Relaxed structures: amorphous SiO2/HfO2 with an oxide layer of 50% B and 50% Eu

Each slab has the added oxide between SiO2 below and HfO2 above. Learned potentials melted, quenched and relaxed it. DFT then relaxed only its middle, for up to 12 steps.

A slab (B4Eu4Hf24O108Si24), relaxed in r2SCAN:
164
Lattice="10.5 0 0 0 10.5 0 0 0 29" pbc="T T F"
O 6.974 1.133 5.328
O 4.211 0.313 5.508
O 9.504 0.503 5.518
O 8.792 3.213 5.518
O 1.548 0.157 5.552
Si 8.408 1.641 5.916
O 10.424 8.464 6.045
Si 5.689 0.572 6.178
Si 2.854 0.858 6.224
O 9.564 5.928 6.166
Si 0.152 10.073 6.211
O 3.076 2.492 6.299
O 7.142 5.053 6.444
Si 8.686 4.574 6.463
O 6.045 9.573 6.673
Si 9.586 7.378 6.943
O 8.088 7.968 7.042
O 4.683 4.481 7.061
O 5.433 1.809 7.215
Si 4.251 2.934 7.361
Si 5.97 5.375 7.508
O 8.391 1.663 7.551
O 5.741 6.997 7.587
Si 6.633 8.383 7.585
O 2.651 0.529 7.834
O 0.215 10.229 7.847
O 0.504 2.255 7.889
O 9.149 4.119 7.957
Si 9.465 2.589 8.353
Si 1.196 0.878 8.468
O 10.138 7.206 8.476
O 3.826 2.789 8.9
O 6.43 4.784 8.944
O 6.766 9.087 9.028
O 9.267 2.401 9.916
Si 0.094 7.463 9.992
O 1.096 1.097 10.103
O 1.353 6.452 10.283
O 0.608 8.914 10.353
Si 3.86 2.889 10.501
Si 6.375 4.679 10.548
Si 6.435 9.239 10.585
O 5.001 8.459 10.835
O 6.242 0.298 10.934
O 5.089 3.809 10.929
Si 10.277 1.756 10.976
O 2.525 3.622 10.981
O 6.226 6.184 11.111
O 9.424 7.03 11.064
O 4.033 1.516 11.389
O 7.507 3.954 11.463
O 3.659 6.18 11.451
Si 4.991 7.054 11.636
Si 2.074 6.359 11.7
O 7.492 8.66 11.65
O 9.667 0.598 11.839
O 0.354 2.864 11.992
Si 5.368 0.927 12.134
Si 8.696 7.786 12.318
Eu 0.886 9.866 12.254
Si 1.716 3.62 12.382
O 1.275 5.214 12.583
O 2.03 7.684 12.69
O 6.229 2.042 12.921
Si 7.06 3.441 12.96
O 5.229 7.47 13.215
O 9.714 8.72 13.182
O 4.943 10.243 13.193
O 8.185 6.704 13.41
O 2.477 3.134 13.679
O 8.47 3.266 13.772
O 6.237 4.567 13.762
Si 4.892 8.868 14.043
Si 2.382 7.387 14.338
O 0.683 0.339 14.498
O 3.066 5.991 14.571
O 3.39 8.676 14.638
B 9.09 2.424 14.67
O 10.456 2.649 14.7
Eu 10.091 5.337 14.68
Hf 6.71 6.142 14.843
B 0.843 1.584 15.035
O 0.913 7.448 14.997
O 6.163 8.705 15.076
Eu 10.027 9.14 15.521
O 8.5 1.622 15.558
Eu 2.935 4.089 15.693
O 8.293 5.637 15.782
O 1.723 1.856 16.029
B 6.619 9.648 16.052
O 5.362 5.668 16.225
O 7.95 9.744 16.33
O 0.935 5.054 16.41
O 5.729 0.055 16.531
O 10.357 10.482 17.415
Hf 8.53 1.118 17.497
O 0.026 7.906 17.523
O 3.447 2.605 17.674
O 3.149 5.229 17.716
O 6.298 7.888 17.651
O 3.149 0.034 17.823
O 10.099 2.421 17.815
O 3.123 7.674 17.798
O 6.751 2.178 17.871
Hf 4.879 1.126 17.986
Hf 1.476 1.183 17.95
Hf 1.355 6.333 17.976
Hf 4.845 6.471 17.953
O 9.8 5.605 18.705
O 7.482 5.374 18.855
B 8.575 6.152 18.99
O 8.323 10.093 19.009
Hf 10.243 9.037 19.11
Hf 6.657 3.608 19.33
Hf 10.306 3.693 19.325
Hf 3.266 3.857 19.258
O 5.024 4.881 19.278
Hf 6.663 8.864 19.259
Hf 3.145 9.037 19.25
O 5.128 10.152 19.313
O 1.358 10.175 19.438
O 1.491 4.878 19.454
O 1.501 2.397 19.649
O 8.494 7.44 19.608
O 1.401 7.665 19.739
O 4.939 2.377 19.761
O 8.481 2.729 19.797
O 4.904 7.644 19.795
O 3.198 3.576 21.39
O 6.709 3.574 21.393
O 10.205 3.575 21.393
O 3.201 8.823 21.385
O 6.709 8.823 21.387
O 10.204 8.824 21.386
O 3.2 1.047 21.585
O 6.705 1.046 21.582
O 10.202 1.047 21.588
O 3.204 6.295 21.586
O 6.702 6.294 21.582
O 10.201 6.295 21.586
Hf 1.451 2.163 21.877
Hf 4.952 2.16 21.869
Hf 8.454 2.164 21.875
Hf 1.451 7.41 21.867
Hf 4.953 7.41 21.87
Hf 8.453 7.412 21.868
Hf 3.201 4.824 22.977
Hf 6.702 4.826 22.976
Hf 10.201 4.825 22.979
Hf 3.201 10.071 22.972
Hf 6.704 10.075 22.972
Hf 10.202 10.072 22.973
O 4.949 3.529 23.341
O 1.454 8.775 23.342
O 4.953 8.778 23.341
O 8.455 8.778 23.343
O 1.451 0.718 23.403
O 4.953 0.719 23.395
O 8.452 0.721 23.402
O 1.454 3.528 23.353
O 8.457 3.53 23.352
O 1.451 5.971 23.4
O 4.954 5.972 23.403
O 8.448 5.973 23.4

A slab (B4Eu4Hf24O108Si24), relaxed in r2SCAN:
164
Lattice="10.5 0 0 0 10.5 0 0 0 29" pbc="T T F"
O 3.003 5.303 5.281
O 2.218 7.992 5.315
O 0.328 6.162 5.514
O 0.389 10.054 5.551
O 3.007 0.001 5.844
O 3.948 2.685 5.835
Si 1.937 6.441 5.819
O 8.006 0.011 5.972
O 9.13 8.247 6.04
Si 4.059 4.326 6.127
O 5.602 4.932 6.061
Si 1.809 9.397 6.077
O 8.254 5.712 6.279
Si 9.46 9.825 6.335
Si 9.542 6.713 6.392
Si 3.913 1.186 6.554
O 5.473 0.71 6.71
Si 6.841 5.403 7.059
Si 6.946 0.243 7.216
O 2.064 6.485 7.444
O 3.537 4.511 7.608
O 1.465 8.93 7.639
O 9.767 10.467 7.825
O 6.519 6.773 7.882
O 10.076 6.903 7.919
O 3.166 1.264 7.999
O 7.048 4.171 8.114
O 6.835 9.361 8.086
O 7.665 1.368 8.167
Si 1.074 7.456 8.28
Si 2.693 5.199 8.731
Si 9.141 1.09 8.841
Si 6.793 7.977 8.941
O 5.368 2.056 8.954
O 1.419 4.303 8.962
O 10.055 2.446 9.077
Si 6.326 3.32 9.329
Si 3.948 1.465 9.431
O 5.222 4.356 9.781
O 3.505 6.049 9.785
O 1.233 7.125 9.807
Si 0.23 3.681 9.942
O 5.46 8.293 9.908
O 7.924 7.685 10.002
O 4.189 0.008 10.134
O 9.106 0.334 10.255
O 9.946 5.105 10.268
O 3.148 2.406 10.416
O 7.285 2.848 10.526
Si 4.501 9.14 10.848
Si 4.564 5.316 10.884
Si 0.234 6.401 10.941
O 0.848 3.121 11.291
O 5.859 6.158 11.402
O 9.909 7.693 11.415
O 1.635 0.674 11.529
Si 8.335 7.95 11.568
Si 2.161 2.227 11.745
O 3.455 8.353 11.765
Si 9.011 0.286 11.88
O 3.8 4.623 12.029
O 1.072 5.875 12.15
O 8.012 9.464 12.057
Si 7.216 2.633 12.191
O 8.596 1.743 12.414
B 1.158 10.423 12.564
O 7.287 4.207 12.69
O 7.841 6.908 12.71
O 10.297 10.287 12.725
O 6.104 1.719 12.844
Si 6.661 5.725 12.785
O 2.709 2.449 13.182
O 4.811 9.839 13.177
Si 3.399 9.01 13.367
O 1.967 9.764 13.418
B 1.17 6.092 13.517
O 5.716 5.889 14.035
O 2.221 5.553 14.128
Eu 3.925 4.102 14.195
O 0.375 6.892 14.29
O 3.39 7.967 14.552
Hf 5.815 0.483 14.726
O 5.469 2.568 15.199
Eu 9.07 8.044 15.174
O 7.202 9.578 15.171
Eu 5.435 7.483 15.701
O 3.871 5.875 15.923
O 7.618 6.572 15.929
Hf 2.087 6.701 15.884
O 4.559 10.208 16.003
O 2.937 3.374 16.118
O 0.861 4.681 16.141
B 6.207 2.67 16.337
O 0.249 8.802 16.267
B 1.643 3.546 16.424
O 6.728 1.439 16.689
O 6.335 3.847 17.04
O 2.906 8.153 17.313
O 1.067 2.825 17.464
O 9.3 0.925 17.594
Hf 7.606 5.45 17.58
O 2.054 0.387 17.661
O 9.513 6.276 17.697
O 5.758 6.412 17.723
Eu 4.185 4.657 17.801
O 2.04 5.867 17.844
Hf 0.267 10.018 17.807
Hf 3.807 9.924 17.936
Hf 7.46 10.495 17.915
Hf 0.29 4.665 18.226
O 8.732 8.959 18.24
O 5.908 9.178 18.154
O 8.824 3.858 18.269
Hf 2.153 1.942 19.244
O 3.279 3.433 19.212
Hf 2.313 7.307 19.244
O 0.679 8.548 19.159
Hf 9.345 2.131 19.308
Hf 9.444 7.443 19.32
Hf 5.534 7.524 19.371
O 3.784 0.696 19.549
O 7.531 6.429 19.529
O 7.628 0.858 19.647
O 3.852 8.619 19.572
O 0.336 0.732 19.706
O 0.426 3.319 19.736
O 4.048 6.115 19.699
O 0.474 6.077 19.79
O 2.215 1.973 21.389
O 5.712 1.974 21.385
O 9.213 1.976 21.386
O 2.215 7.221 21.372
O 5.718 7.224 21.371
O 9.221 7.221 21.369
O 2.218 4.692 21.572
O 5.716 4.695 21.564
O 9.217 4.694 21.569
O 2.216 9.946 21.576
O 5.715 9.948 21.58
O 9.218 9.948 21.573
Hf 7.467 5.812 21.85
Hf 0.466 0.562 21.868
Hf 3.965 0.563 21.872
Hf 7.467 0.563 21.869
Hf 0.468 5.809 21.852
Hf 3.967 5.811 21.851
Hf 2.217 3.227 22.97
Hf 5.716 3.23 22.965
Hf 9.215 3.228 22.968
Hf 2.216 8.47 22.96
Hf 5.717 8.472 22.961
Hf 9.218 8.471 22.957
O 0.462 1.928 23.342
O 3.968 1.931 23.345
O 7.464 1.933 23.341
O 0.466 7.173 23.328
O 3.97 7.178 23.323
O 7.469 7.179 23.323
O 0.467 4.371 23.386
O 3.968 4.376 23.386
O 7.463 4.377 23.384
O 0.466 9.615 23.389
O 3.963 9.619 23.395
O 7.469 9.62 23.39

A slab (B4Eu4Hf24O108Si24), relaxed in r2SCAN:
164
Lattice="10.5 0 0 0 10.5 0 0 0 29" pbc="T T F"
O 5.545 3.432 5.341
O 0.218 3.483 5.336
O 7.656 1.917 5.41
O 2.867 2.865 5.375
O 0.972 0.906 5.473
O 0.403 8.743 5.53
O 8.999 10.304 5.529
O 10.279 6.094 5.647
O 8.203 4.44 5.746
Si 1.363 2.436 5.863
Si 7.058 3.302 5.958
Si 9.795 4.607 6.097
O 2.228 7.192 6.059
Si 0.024 10.211 6.051
Si 4.264 2.882 6.221
Si 7.805 0.562 6.275
Si 0.621 7.326 6.27
O 6.435 10.212 6.271
O 4.045 9.175 6.52
O 4.459 1.349 6.749
Si 3.308 7.849 7.068
Si 5.028 10.358 7.053
O 4.31 6.599 7.358
O 1.403 2.57 7.485
O 6.815 3.069 7.529
O 4.238 3.925 7.478
O 10.083 4.404 7.708
O 0.079 10.281 7.689
O 8.265 0.832 7.82
O 2.075 5.135 7.89
O 0.199 7.421 7.854
Si 3.682 5.298 8.112
Si 1.043 3.939 8.285
O 2.537 8.238 8.457
O 5.268 10.115 8.632
Si 9.358 0.05 8.741
Si 6.541 3.263 9.092
Si 1.151 7.667 9.128
O 8.579 9.197 9.13
O 6.428 4.871 9.373
O 5.186 2.46 9.483
O 3.816 5.696 9.696
O 1.025 3.568 9.82
O 9.906 0.882 10.029
O 0.554 8.875 10.014
O 1.172 6.449 10.204
O 7.793 6.963 10.178
Si 5.161 9.653 10.178
O 7.611 2.747 10.255
O 4.222 8.362 10.384
Si 7.976 8.536 10.452
Si 6.809 5.796 10.659
O 6.603 9.273 10.822
Si 4.628 2.007 10.944
Si 4.077 6.808 10.879
O 4.632 0.393 11.06
O 3.106 2.439 11.086
Si 1.763 3.305 11.232
O 5.546 6.431 11.423
Si 10.37 1.04 11.576
Si 0.133 8.836 11.566
O 9.02 8.737 11.686
Si 7.185 3.242 11.772
O 7.453 4.839 11.785
O 2.144 4.665 11.933
Si 1.339 6.148 11.87
O 0.655 2.375 11.994
O 5.66 2.717 12.007
O 2.989 6.883 12.076
O 0.754 10.258 12.076
O 9.052 0.916 12.5
O 0.888 7.763 12.456
O 10.463 5.534 12.582
O 8.049 2.915 13.099
B 8.812 1.82 13.483
Eu 2.596 8.955 13.639
O 3.283 0.472 13.895
Eu 9.458 5.021 14.412
O 4.679 8.195 14.447
O 7.055 0.344 14.748
B 2.866 1.412 14.742
O 9.322 1.857 14.732
O 7.778 6.559 14.736
O 0.656 9.134 14.88
Eu 6.891 8.679 14.958
O 3.427 2.628 15.094
B 4.198 7.088 15.109
O 0.035 6.844 15.289
O 2.811 7.117 15.339
B 10.296 8.194 15.38
O 1.682 1.257 15.544
O 7.398 3.937 15.525
O 4.967 6.083 15.545
Hf 7.16 1.961 15.792
O 0.804 4.452 16
O 9.109 8.717 15.967
Eu 10.281 0.379 16.131
Hf 6.78 5.678 16.221
Hf 2.178 3.031 16.584
Hf 1.56 6.228 16.613
O 5.629 1.736 16.975
O 6.634 7.839 17.072
O 8.471 1.399 17.151
O 3.073 4.773 17.189
O 0.491 7.999 17.434
O 8.491 5.752 17.564
O 0.507 2.074 17.83
Hf 8.84 7.788 17.995
O 5.976 5.181 18.097
O 3.117 2.094 18.239
O 2.377 6.651 18.548
O 7.969 9.465 18.622
Hf 5.248 1.945 18.823
Hf 4.122 5.441 18.787
O 2.095 9.972 18.761
Hf 8.962 1.978 18.952
O 7.133 2.927 19.028
Hf 6.221 8.653 19.054
Hf 1.614 1.249 19.244
Hf 1.37 8.194 19.192
Hf 7.693 5.055 19.3
O 5.155 0.028 19.464
O 7.486 7.068 19.505
O 10.128 0.422 19.597
O 4.492 3.683 19.641
O 9.489 3.778 19.564
O 4.745 7.219 19.555
O 10.078 7.328 19.595
O 0.868 1.867 21.178
O 6.117 1.866 21.176
O 0.869 5.368 21.179
O 6.119 5.368 21.178
O 0.869 8.867 21.178
O 6.119 8.867 21.179
O 3.59 1.865 21.373
O 8.841 1.865 21.372
O 3.59 5.363 21.373
O 8.841 5.364 21.374
O 3.591 8.863 21.374
O 8.84 8.864 21.374
Hf 4.704 0.114 21.661
Hf 9.954 0.114 21.66
Hf 4.704 3.614 21.661
Hf 9.956 3.614 21.662
Hf 4.705 7.114 21.663
Hf 9.955 7.115 21.662
Hf 2.118 1.863 22.762
Hf 7.368 1.863 22.762
Hf 2.118 5.362 22.764
Hf 7.369 5.362 22.763
Hf 2.119 8.861 22.763
Hf 7.368 8.862 22.762
O 0.823 0.116 23.135
O 6.072 0.118 23.134
O 0.822 3.616 23.136
O 6.073 3.616 23.134
O 0.822 7.118 23.138
O 6.072 7.117 23.137
O 3.264 0.112 23.184
O 8.514 0.112 23.184
O 3.264 3.613 23.187
O 8.514 3.612 23.186
O 3.263 7.11 23.186
O 8.513 7.112 23.186

A slab (B4Eu4Hf24O108Si24), relaxed in r2SCAN:
164
Lattice="10.5 0 0 0 10.5 0 0 0 29" pbc="T T F"
O 1.528 5.65 5.277
O 10.086 7.745 5.376
O 4.692 8.739 5.417
O 2.846 0.21 5.525
O 2.357 2.89 5.478
O 7.409 8.107 5.464
O 0.362 1.265 5.552
O 3.949 4.829 5.902
O 2.122 8.178 5.896
O 8.904 10.155 5.946
Si 1.901 1.433 6.04
Si 2.369 4.428 6.031
Si 0.961 7.053 5.958
Si 8.849 8.543 6.097
Si 3.306 9.261 6.124
O 8.444 2.309 6.177
O 6.804 4.389 6.19
Si 5.981 8.136 6.228
Si 9.491 1.085 6.397
Si 5.364 5.053 6.671
O 5.612 6.641 6.711
Si 8.04 3.655 7.001
O 9.398 4.539 7.253
O 1.598 4.3 7.487
O 0.579 6.617 7.475
O 6.166 9.104 7.535
O 1.927 1.31 7.673
O 8.875 8.168 7.671
O 3.611 9.394 7.723
O 9.86 1.13 7.984
Si 0.256 5.11 7.99
O 5.057 4.369 8.102
O 7.438 3.297 8.478
Si 4.966 9.235 8.614
Si 0.757 1.27 8.789
Si 6.088 3.781 9.238
Si 8.953 8.002 9.281
O 4.989 0.16 9.369
O 0.36 2.623 9.645
O 0.343 5.184 9.581
O 4.97 7.961 9.62
O 8.385 6.51 9.653
O 0.956 0.152 9.921
O 10.412 8.047 9.938
O 5.36 2.637 10.047
O 8.068 9.166 9.997
O 2.475 7.744 10.18
Si 4.558 1.307 10.398
O 6.638 4.776 10.398
O 3.022 1.895 10.499
Si 0.169 3.927 10.549
O 7.54 1.27 10.848
Si 8.011 5.486 10.831
Si 3.948 7.441 10.798
Si 1.084 7.746 11.024
O 9.136 4.204 11.147
Si 8.043 10.291 11.157
O 4.016 5.991 11.444
Si 0.647 0.007 11.525
O 1.297 3.712 11.713
O 9.544 0.086 11.779
O 4.752 0.677 11.862
Si 2.38 2.407 11.915
O 0.934 6.476 11.97
O 4.22 8.505 12.039
O 1.167 9.074 11.997
O 7.84 6.217 12.25
O 1.377 1.204 12.363
O 7.059 9.799 12.39
Eu 8.104 2.443 12.603
O 3.42 3.114 12.915
Si 5.766 0.1 12.972
Eu 2.522 5.385 13.009
B 4.414 8.468 13.369
O 6.832 4.141 13.488
O 6.202 1.481 13.73
Si 7.481 5.634 13.736
O 4.963 9.575 13.974
O 4.061 7.321 14.101
O 9.121 1.654 14.266
B 4.957 6.317 14.436
O 6.296 6.554 14.383
Hf 5.225 3.125 14.497
O 8.818 5.616 14.612
O 4.394 5.088 14.708
O 1.498 5.441 15.101
O 3.576 2.506 15.514
O 1.19 0.8 15.611
Hf 9.961 1.574 15.931
Hf 10.242 5.854 15.97
O 6.229 3.197 16.119
O 10.366 3.476 16.358
O 10.283 7.759 16.44
Hf 2.89 0.979 16.59
Eu 2.8 4.351 16.636
O 3.342 9.545 17.022
O 9.16 0.396 17.463
O 8.875 5.531 17.637
O 4.625 1.608 17.82
O 4.685 4.802 17.76
O 1.036 5.251 17.77
B 2.483 8.94 17.867
Hf 9.801 8.947 17.916
O 1.927 2.047 17.971
O 8.19 2.87 18.08
Hf 6.117 3.371 18.088
O 1.295 9.684 18.126
O 7.9 8.344 18.229
Hf 9.915 3.872 18.295
O 2.624 7.706 18.496
O 5.438 8.96 18.556
B 6.75 8.725 19.111
Eu 4.805 6.551 19.209
Hf 5.041 0.369 19.278
O 10.169 7.561 19.342
Hf 1.238 0.832 19.442
Hf 8.411 1.219 19.355
Hf 1.341 6.343 19.431
Hf 8.316 6.479 19.398
O 6.449 1.913 19.516
O 10.215 2.267 19.528
O 6.767 4.976 19.561
O 7.005 10.055 19.811
O 10.001 10.264 19.846
O 3.116 0.019 19.878
O 10.096 5.087 19.93
O 2.995 5.297 19.898
O 6.703 7.587 19.999
O 1.38 0.975 21.506
O 4.881 0.973 21.508
O 8.383 0.976 21.507
O 1.383 6.223 21.506
O 4.881 6.223 21.503
O 8.381 6.225 21.505
O 1.385 3.697 21.702
O 4.883 3.696 21.703
O 8.383 3.698 21.701
O 1.387 8.948 21.703
O 4.884 8.947 21.703
O 8.383 8.949 21.702
Hf 3.134 4.811 21.99
Hf 6.633 4.812 21.989
Hf 10.134 4.812 21.988
Hf 3.136 10.062 21.993
Hf 6.634 10.062 21.992
Hf 10.135 10.062 21.99
Hf 1.384 2.225 23.091
Hf 4.884 2.226 23.092
Hf 8.384 2.226 23.091
Hf 1.385 7.475 23.09
Hf 4.883 7.474 23.09
Hf 8.383 7.476 23.09
O 3.132 0.934 23.462
O 6.633 0.933 23.462
O 10.134 0.93 23.463
O 3.134 3.375 23.52
O 6.634 3.374 23.517
O 10.134 3.371 23.513
O 3.136 6.183 23.459
O 6.632 6.182 23.46
O 10.132 6.18 23.46
O 3.134 8.624 23.522
O 6.633 8.623 23.518
O 10.134 8.62 23.513

A slab (B4Eu4Hf24O108Si24), relaxed in r2SCAN:
164
Lattice="10.5 0 0 0 10.5 0 0 0 29" pbc="T T F"
O 2.196 9.582 5.203
O 3.457 1.497 5.342
O 4.907 9.695 5.361
O 2.229 6.995 5.488
O 3.56 4.339 5.585
O 10.252 8.343 5.718
Si 3.481 10.419 5.773
Si 1.383 8.343 5.922
O 7.583 8.795 5.973
Si 3.714 2.834 6.272
Si 2.72 5.62 6.252
Si 6.082 9.27 6.438
O 10.402 2.577 6.483
O 9.355 0.16 6.558
O 1.267 4.969 6.572
Si 9.071 9.065 6.629
O 5.261 2.635 6.792
Si 0.986 3.529 7.246
O 6.335 0.138 7.253
Si 9.438 1.567 7.339
O 5.471 8.047 7.302
O 2.467 2.821 7.369
O 3.37 10.364 7.413
O 7.912 2.169 7.492
O 3.667 6.087 7.498
O 1.453 8.596 7.528
Si 6.341 1.71 7.608
O 9.073 8.654 8.218
Si 4.519 7.212 8.31
Si 2.511 9.425 8.431
O 0.241 3.894 8.62
O 10.253 1.353 8.733
O 9.43 6.233 8.958
O 3.45 8.221 9.021
O 5.699 2.015 9.076
O 5.517 6.47 9.367
Si 9.242 7.726 9.525
O 1.585 10.174 9.529
Si 10.359 5.059 9.674
Si 0.253 0.51 9.997
O 7.793 7.764 10.242
O 1.148 5.772 10.421
Si 5.85 1.769 10.633
Si 6.373 7.106 10.588
O 10.472 8.002 10.569
O 9.394 10.309 10.656
O 7.432 1.55 10.839
O 9.459 4.345 10.823
O 5.042 0.43 11.07
O 5.41 8.28 11.105
O 0.743 1.504 11.163
Si 0.989 7.046 11.475
Si 8.237 0.409 11.641
O 5.337 2.99 11.615
O 6.629 6.035 11.782
O 2.427 7.757 11.926
Si 5.534 9.645 11.925
B 9.7 4.195 12.162
O 7.13 9.847 12.231
O 2.009 10.185 12.469
Si 1.356 1.149 12.601
O 0.213 3.676 12.825
O 8.874 1.186 12.868
O 2.51 2.216 12.946
O 0.333 6.629 12.862
O 8.724 4.803 13.023
Si 2.798 8.903 13.043
Si 7.311 5.53 13.132
O 4.443 9.406 13.131
Si 5.427 3.112 13.213
O 6.323 4.365 13.747
O 5.974 1.708 13.804
O 0.429 1.069 13.952
B 9.566 1.058 14.031
O 4.132 3.574 14.13
O 7.333 6.599 14.351
Si 2.75 2.688 14.459
Eu 0.265 5.217 14.488
O 2.608 8.674 14.621
O 8.898 0.909 15.185
B 6.136 1.401 15.159
O 3.045 1.408 15.409
O 1.857 3.666 15.363
O 6.293 0.058 15.478
B 7.743 6.269 15.66
Eu 4.053 9.944 15.711
O 8.972 5.691 15.889
Eu 5.133 4.732 15.962
O 5.911 2.356 16.098
O 8.926 8.25 16.213
O 1.033 6.465 16.259
Hf 8.201 10.017 16.42
O 6.757 6.23 16.629
O 4.118 6.58 16.591
Hf 9.916 6.947 17.354
Eu 2.237 2.267 17.495
O 9.81 0.185 17.6
Hf 2.345 7.238 17.643
O 4.173 3.634 17.746
O 6.864 8.815 17.734
O 4.056 0.875 17.757
O 0.692 8.486 17.831
O 3.819 8.825 17.75
O 7.354 0.777 17.916
O 0.16 3.088 17.976
O 7.427 3.27 18.066
Hf 5.447 7.397 18.072
Hf 5.68 1.997 18.246
Hf 9.036 1.913 18.431
O 1.054 6.058 18.69
O 9.052 5.682 18.83
O 3.589 6.489 19.045
O 1.864 0.619 19.096
O 5.892 5.725 19.114
Hf 0.263 9.775 19.353
Hf 3.643 10.071 19.411
Hf 0.313 4.465 19.453
Hf 7.496 4.641 19.471
Hf 4.018 4.664 19.52
Hf 7.278 9.824 19.501
O 5.572 0.563 19.704
O 2.203 3.631 19.776
O 9.042 8.601 19.828
O 9.063 0.674 19.933
O 5.596 3.308 19.938
O 5.592 8.478 19.901
O 2.123 8.725 19.95
O 9.105 3.352 20.015
O 0.352 4.517 21.573
O 3.851 4.516 21.574
O 7.353 4.518 21.573
O 0.351 9.765 21.555
O 3.848 9.764 21.554
O 7.35 9.765 21.556
O 0.353 1.994 21.764
O 3.856 1.992 21.763
O 7.355 1.994 21.765
O 0.352 7.239 21.756
O 3.853 7.24 21.757
O 7.352 7.239 21.756
Hf 2.103 8.357 22.039
Hf 5.603 8.356 22.039
Hf 9.103 8.355 22.039
Hf 2.105 3.108 22.059
Hf 5.604 3.108 22.06
Hf 9.103 3.11 22.059
Hf 0.354 0.519 23.142
Hf 3.854 0.518 23.142
Hf 7.354 0.519 23.143
Hf 0.352 5.775 23.152
Hf 3.852 5.776 23.153
Hf 7.352 5.776 23.154
O 2.101 4.484 23.528
O 5.602 4.484 23.527
O 9.101 4.484 23.528
O 2.104 9.731 23.507
O 5.601 9.73 23.506
O 9.106 9.729 23.507
O 2.104 1.669 23.579
O 5.606 1.669 23.581
O 9.104 1.668 23.581
O 2.102 6.925 23.572
O 5.602 6.926 23.574
O 9.102 6.925 23.574

A slab (B4Eu4Hf24O108Si24), relaxed in r2SCAN:
164
Lattice="10.5 0 0 0 10.5 0 0 0 29" pbc="T T F"
O 2.8 1.732 5.179
O 3.78 4.45 5.272
O 2.109 9.531 5.412
O 5.702 6.305 5.527
O 2.849 6.98 5.604
Si 4.111 5.93 5.923
Si 3.501 2.99 5.961
O 8.087 7.658 5.997
Si 2.239 0.499 6.11
O 0.204 7.961 6.31
Si 1.842 8.138 6.253
O 8.111 5.045 6.4
Si 7.133 6.383 6.399
O 0.777 1.049 6.537
O 4.866 2.257 6.451
O 9.102 10.183 6.515
O 8.94 2.442 6.824
Si 9.228 8.556 6.767
Si 9.775 1.052 7.124
O 2.535 3.349 7.226
O 3.264 0.193 7.391
Si 8.142 3.76 7.425
O 4.159 5.885 7.547
O 6.579 3.515 7.703
O 2.259 8.384 7.822
Si 5.511 2.351 7.926
O 6.653 6.576 7.942
O 4.837 8.443 7.956
Si 3.508 9.333 8.285
Si 5.133 6.892 8.39
O 8.918 8.432 8.358
O 6.283 1.079 8.571
O 9.939 0.973 8.744
Si 2.794 3.078 8.795
O 8.663 4.085 8.936
O 4.367 2.756 8.995
O 1.939 1.786 9.343
O 2.074 4.378 9.45
O 3.507 9.787 9.794
Si 0.492 1.38 9.906
Si 8.389 8.658 9.88
O 5 6.555 9.968
Si 6.927 0.959 10.103
O 7.848 10.164 10.051
Si 8.856 3.479 10.415
O 7.92 2.197 10.482
O 0.014 2.924 10.528
O 7.164 7.79 10.499
O 9.737 8.408 10.717
Si 1.435 4.175 10.913
O 0.457 0.246 11.024
Si 5.774 7.312 11.218
O 1.837 8.43 11.226
O 5.817 0.991 11.27
Si 3.283 9.22 11.297
O 0.538 5.387 11.418
Si 0.407 9.169 11.516
O 8.7 4.478 11.663
O 4.657 8.418 11.652
O 2.521 3.597 11.852
O 2.984 10.422 12.283
O 6.15 6.458 12.519
B 5.731 1.225 12.639
Si 9.933 5.074 12.609
O 10.443 9.092 13.074
O 4.621 1.788 13.196
O 9.582 6.456 13.345
O 6.742 0.825 13.479
O 10.499 3.848 13.486
Eu 3.736 3.801 13.659
B 6.324 5.842 13.756
O 5.924 4.507 13.895
O 1.46 7.209 13.903
Si 10.433 7.714 14.01
B 2.819 7.383 14.133
Hf 3.194 0.359 14.166
O 2.129 2.149 14.171
O 3.495 6.159 14.287
O 3.449 8.579 14.294
Si 0.831 3.062 14.711
O 6.846 6.343 14.916
Si 6.512 0.818 15.121
O 4.974 0.175 15.364
O 1.649 4.287 15.412
O 9.782 8.172 15.406
O 10.331 2.12 15.496
O 1.948 10.295 15.572
O 7.845 0.264 15.825
O 6.317 2.304 15.832
Hf 6.403 4.587 15.993
Eu 10.255 10.485 15.989
O 4.293 3.886 16.117
Hf 2.972 5.533 16.236
O 8.191 3.975 16.324
O 2.02 7.324 16.54
Eu 3.647 8.973 16.651
O 4.652 6.746 16.81
Eu 8.644 7.5 17.346
Hf 4.747 2.151 17.473
Hf 8.009 2.316 17.469
B 5.628 7.176 17.657
O 3.524 0.536 17.75
O 9.52 0.953 17.915
O 6.673 6.244 17.853
O 6.168 3.645 17.965
O 6.386 1.048 18.123
O 2.543 5.474 18.143
O 10.104 6.053 18.064
O 5.654 8.477 18.106
O 0.038 8.833 18.12
Hf 1.321 7.201 18.415
O 2.745 8.609 18.87
O 3.855 2.865 19.047
O 8.154 8.91 19.032
O 8.435 3.471 19.079
Hf 6.535 10.051 19.48
Hf 9.748 10.22 19.462
O 1.007 3.503 19.567
Hf 9.952 4.691 19.608
Hf 6.552 4.858 19.565
Hf 2.916 10.412 19.559
Hf 2.78 4.332 19.715
O 4.741 5.547 20.047
O 1.09 0.486 20.058
O 8.179 5.859 20.133
O 4.751 0.348 20.165
O 8.084 0.665 20.159
O 1.16 6.077 20.158
O 2.921 4.646 21.732
O 6.421 4.645 21.734
O 9.921 4.647 21.735
O 2.922 9.895 21.732
O 6.421 9.896 21.733
O 9.92 9.897 21.732
O 2.922 1.922 21.928
O 6.422 1.923 21.93
O 9.921 1.924 21.929
O 2.922 7.173 21.93
O 6.423 7.172 21.929
O 9.923 7.175 21.926
Hf 1.17 0.811 22.214
Hf 4.672 0.81 22.217
Hf 8.17 0.811 22.216
Hf 1.171 6.061 22.217
Hf 4.671 6.061 22.217
Hf 8.172 6.06 22.217
Hf 2.922 3.396 23.315
Hf 6.421 3.398 23.317
Hf 9.922 3.396 23.317
Hf 2.922 8.646 23.317
Hf 6.423 8.645 23.316
Hf 9.922 8.646 23.315
O 1.171 2.25 23.74
O 4.671 2.25 23.741
O 8.172 2.252 23.742
O 1.175 4.691 23.689
O 4.668 4.691 23.69
O 8.168 4.692 23.692
O 1.17 7.5 23.742
O 4.672 7.5 23.741
O 8.174 7.5 23.742
O 1.17 9.941 23.688
O 4.671 9.94 23.69
O 8.17 9.941 23.689
